Relaxed crystal structures

Ba3CaNb2O9 (P-3m1), relaxed in r2SCANh:
{"group": "P-3m1", "cell": {"a": 5.9, "c": 7.288}, "sites": [["Ba", "1a", 0, 0, 0], ["Ba", "2d", "1/3", "2/3", 0.3269], ["Ca", "1b", 0, 0, 0.5], ["Nb", "2d", "1/3", "2/3", 0.8294], ["O", "3e", 0.5, 0, 0], ["O", "6i", 0.1772, 0.8228, 0.687]]}

Ca2ScNbO6 (P21/c), relaxed in r2SCANh:
{"group": "P2_1/c", "cell": {"a": 5.476, "b": 5.645, "c": 9.565, "beta": 124.97}, "sites": [["Ca", "4e", 0.2613, 0.0509, 0.7486], ["Sc", "2a", 0, 0, 0], ["Nb", "2d", 0.5, 0, 0.5], ["O", "4e", 0.1602, 0.0336, 0.2573], ["O", "4e", 0.2577, 0.6963, 0.0491], ["O", "4e", 0.3598, 0.2109, 0.0534]]}
